Relaxed structures: P63/mmc CaIn2P2(0001) on F-43m InP(111)B

4 cells of CaIn2P2(0001) on 4 of InP(111)B, with [1-210] along [10-1]; the film is strained by +3.1% and +3.1% in the plane and −1.8% along its normal. The learned potential PET-MAD placed the film on the substrate, for up to three pairs of terminations. DFT then relaxed up to 6 Å on each side of the interface, with the rest of the substrate held and the rest of the film rigid, and the same atoms of each slab alone.

The interface (12 Ca, 52 In and 52 P atoms), relaxed in r2SCAN+rVV10:
116
Lattice="8.3241 0 0 -4.162 7.2089 0 0 0 61.44" pbc="T T F"
P -2.079 6.01 6.689
In -2.077 3.839 8.258
In -3.952 7.098 8.264
In -0.203 7.091 8.265
P 6.247 1.202 8.847
In 2.088 3.614 9.149
P 2.087 1.191 9.438
P -0.014 4.817 9.438
P 4.189 4.822 9.439
In 6.242 1.203 11.627
In 2.081 1.203 11.964
In 0.002 4.806 11.963
In 4.161 4.806 11.965
P 0 2.403 12.724
P 4.162 2.403 12.724
P -2.081 6.007 12.724
P 2.081 6.007 12.724
In 0 2.403 15.272
In 4.162 2.403 15.272
In -2.081 6.007 15.272
In 2.081 6.007 15.272
P 0 0 16.122
P 4.162 0 16.122
P -2.081 3.604 16.122
P 2.081 3.604 16.122
In 0 0 18.671
In 4.162 0 18.671
In -2.081 3.604 18.671
In 2.081 3.604 18.671
P 2.081 1.202 19.52
P 6.243 1.202 19.52
P 0 4.806 19.52
P 4.162 4.806 19.52
In 2.081 1.202 22.069
In 6.243 1.202 22.069
In 0 4.806 22.069
In 4.162 4.806 22.069
P 0 2.403 22.919
P 4.162 2.403 22.919
P -2.081 6.007 22.919
P 2.081 6.007 22.919
In -0.019 2.428 25.454
In 4.136 2.417 25.514
In -2.083 6.01 25.452
In 2.051 6.014 25.454
P 8.309 0.01 26.247
P -2.078 3.628 26.348
P 2.032 3.634 26.374
P -0.017 7.194 26.351
In 8.265 0.039 28.773
In -1.938 3.736 28.911
In 2.005 3.652 28.945
In -0.037 7.025 28.917
P 2.058 1.184 29.57
P 6.17 1.25 29.555
P 4.169 4.842 29.571
In 0.07 4.779 31.3
In 6.263 1.203 32.044
In 2.053 1.177 32.056
In 4.18 4.859 32.057
P -1.938 5.937 32.927
P -0.002 2.494 32.954
P 2.013 5.983 32.954
P 4.158 2.416 33.057
Ca 0.012 0.006 34.732
Ca -2.049 3.624 34.767
Ca 2.058 3.631 34.763
Ca 0.01 7.19 34.767
P 2.087 1.211 36.502
P 6.249 1.211 36.502
P 0.006 4.815 36.502
P 4.168 4.815 36.502
In 0.006 2.412 37.635
In 4.168 2.412 37.635
In -2.075 6.016 37.635
In 2.087 6.016 37.635
In 0.007 2.412 40.416
In 4.169 2.412 40.416
In -2.074 6.017 40.416
In 2.088 6.017 40.416
P 2.088 1.21 41.548
P 6.25 1.21 41.548
P 0.007 4.815 41.548
P 4.169 4.815 41.548
Ca 0.008 0.01 43.3
Ca 4.17 0.01 43.3
Ca -2.073 3.614 43.3
Ca 2.089 3.614 43.3
P 0.008 2.412 45.053
P 4.17 2.412 45.053
P -2.074 6.016 45.053
P 2.089 6.016 45.053
In 2.088 1.21 46.185
In 6.25 1.21 46.185
In 0.007 4.815 46.185
In 4.169 4.815 46.185
In 2.088 1.21 48.967
In 6.25 1.21 48.967
In 0.007 4.815 48.967
In 4.169 4.815 48.967
P 0.007 2.412 50.099
P 4.169 2.412 50.099
P -2.075 6.016 50.099
P 2.088 6.016 50.099
Ca 0.005 0.013 51.866
Ca 4.167 0.013 51.866
Ca -2.076 3.618 51.866
Ca 2.086 3.618 51.866
P 2.084 1.214 53.558
P 6.246 1.214 53.558
P 0.003 4.818 53.558
P 4.165 4.818 53.558
In 0.007 2.412 54.777
In 4.169 2.412 54.777
In -2.074 6.016 54.777
In 2.088 6.016 54.777

The strained slab of P63/mmc CaIn2P2(0001) alone (12 Ca, 24 In and 24 P atoms), relaxed in r2SCAN+rVV10:
60
Lattice="8.3241 0 0 -4.162 7.2089 0 0 0 38.4" pbc="T T F"
In 6.393 1.132 7.414
In 0.148 4.737 7.414
In 2.031 1.248 8.564
In 4.112 4.852 8.564
P 4.26 2.364 9.027
P -1.984 5.969 9.028
P -0.028 2.436 9.167
P 2.053 6.04 9.167
Ca 8.241 0.065 10.932
Ca -2.011 3.581 10.886
Ca 1.998 3.67 10.932
Ca 0.07 7.185 10.886
P 2.073 1.223 12.666
P 6.235 1.223 12.666
P -0.008 4.827 12.666
P 4.154 4.827 12.666
In -0.008 2.424 13.799
In 4.154 2.424 13.799
In -2.089 6.029 13.799
In 2.073 6.029 13.799
In -0.007 2.424 16.581
In 4.155 2.424 16.581
In -2.088 6.029 16.581
In 2.074 6.029 16.581
P 2.074 1.222 17.713
P 6.236 1.222 17.713
P -0.007 4.827 17.713
P 4.155 4.827 17.713
Ca -0.006 0.022 19.465
Ca 4.156 0.022 19.465
Ca -2.087 3.626 19.465
Ca 2.075 3.626 19.465
P -0.007 2.424 21.217
P 4.156 2.424 21.217
P -2.087 6.028 21.217
P 2.075 6.028 21.217
In 2.074 1.222 22.349
In 6.236 1.222 22.349
In -0.007 4.827 22.349
In 4.155 4.827 22.349
In 2.074 1.222 25.131
In 6.236 1.222 25.131
In -0.007 4.827 25.131
In 4.155 4.827 25.131
P -0.007 2.424 26.264
P 4.155 2.424 26.264
P -2.088 6.028 26.264
P 2.074 6.028 26.264
Ca -0.009 0.025 28.03
Ca 4.153 0.025 28.03
Ca -2.09 3.63 28.03
Ca 2.072 3.63 28.03
P 2.07 1.226 29.722
P 6.232 1.226 29.722
P -0.011 4.83 29.722
P 4.151 4.83 29.722
In -0.007 2.424 30.941
In 4.155 2.424 30.941
In -2.088 6.028 30.941
In 2.074 6.028 30.941

The interface (12 Ca, 52 In and 52 P atoms), relaxed in r2SCAN+rVV10:
116
Lattice="8.3241 0 0 -4.162 7.2089 0 0 0 60.48" pbc="T T F"
In 4.173 2.575 7.158
In -2.222 5.916 7.157
In 2.248 5.921 7.156
P 0.015 0.289 7.274
P -1.818 3.456 7.273
P 1.844 3.461 7.27
P 0.013 7.205 7.341
In 0.009 0.018 9.861
In -2.058 3.595 9.861
In 2.071 3.595 9.859
In 0.01 7.208 9.951
P 2.083 1.206 10.749
P 6.259 1.204 10.75
P 0.007 4.796 10.75
P 4.169 4.805 10.73
In 2.081 1.202 13.29
In 6.243 1.202 13.29
In 0 4.806 13.29
In 4.162 4.806 13.29
P 0 2.403 14.139
P 4.162 2.403 14.139
P -2.081 6.007 14.139
P 2.081 6.007 14.139
In 0 2.403 16.688
In 4.162 2.403 16.688
In -2.081 6.007 16.688
In 2.081 6.007 16.688
P 0 0 17.538
P 4.162 0 17.538
P -2.081 3.604 17.538
P 2.081 3.604 17.538
In 0 0 20.086
In 4.162 0 20.086
In -2.081 3.604 20.086
In 2.081 3.604 20.086
P 2.081 1.202 20.936
P 6.243 1.202 20.936
P 0 4.806 20.936
P 4.162 4.806 20.936
In 2.081 1.202 23.485
In 6.243 1.202 23.485
In 0 4.806 23.485
In 4.162 4.806 23.485
P 2.085 6.005 24.251
P 0.002 2.401 24.391
P 4.164 2.409 24.356
P -2.085 6.002 24.356
In 2.138 5.972 26.757
In 4.243 2.402 26.901
In -2.041 5.934 26.902
In -0.011 2.407 26.954
P 2.11 3.658 27.849
P 0.107 7.145 27.77
P 4.129 7.153 27.849
P -2.061 3.591 27.911
In 2.122 1.175 29.104
In 6.242 3.601 30.497
In 2.066 3.752 30.54
In 4.025 7.141 30.54
In 0.044 7.179 30.554
P -0.01 2.404 31.552
P 4.195 2.5 31.595
P -2.151 5.925 31.596
P 2.048 6.023 31.707
Ca 2.069 1.204 33.387
Ca 6.22 1.257 33.447
Ca -0.063 4.792 33.446
Ca 4.157 4.805 33.484
P 4.146 0.006 35.153
P 8.308 0.006 35.153
P 2.065 3.61 35.153
P 6.227 3.61 35.153
In -0.016 2.408 36.286
In 4.146 2.408 36.286
In -2.097 6.013 36.286
In 2.065 6.013 36.286
In -0.016 2.408 39.068
In 4.146 2.408 39.068
In -2.097 6.012 39.068
In 2.065 6.012 39.068
P 4.146 0.004 40.2
P 8.308 0.004 40.2
P 2.065 3.609 40.2
P 6.227 3.609 40.2
Ca 2.066 1.206 41.952
Ca 6.228 1.206 41.952
Ca -0.015 4.81 41.952
Ca 4.147 4.81 41.952
P -0.016 2.407 43.704
P 4.146 2.407 43.704
P -2.097 6.012 43.704
P 2.065 6.012 43.704
In 4.146 0.004 44.836
In 8.308 0.004 44.836
In 2.065 3.609 44.836
In 6.227 3.609 44.836
In 4.146 0.005 47.618
In 8.308 0.005 47.618
In 2.065 3.609 47.618
In 6.227 3.609 47.618
P -0.016 2.408 48.751
P 4.146 2.408 48.751
P -2.097 6.013 48.751
P 2.065 6.013 48.751
Ca 2.067 1.21 50.517
Ca 6.229 1.21 50.517
Ca -0.014 4.815 50.517
Ca 4.149 4.815 50.517
P 4.147 0.01 52.209
P 8.309 0.01 52.209
P 2.066 3.614 52.209
P 6.228 3.614 52.209
In -0.016 2.408 53.428
In 4.146 2.408 53.428
In -2.097 6.012 53.428
In 2.065 6.012 53.428
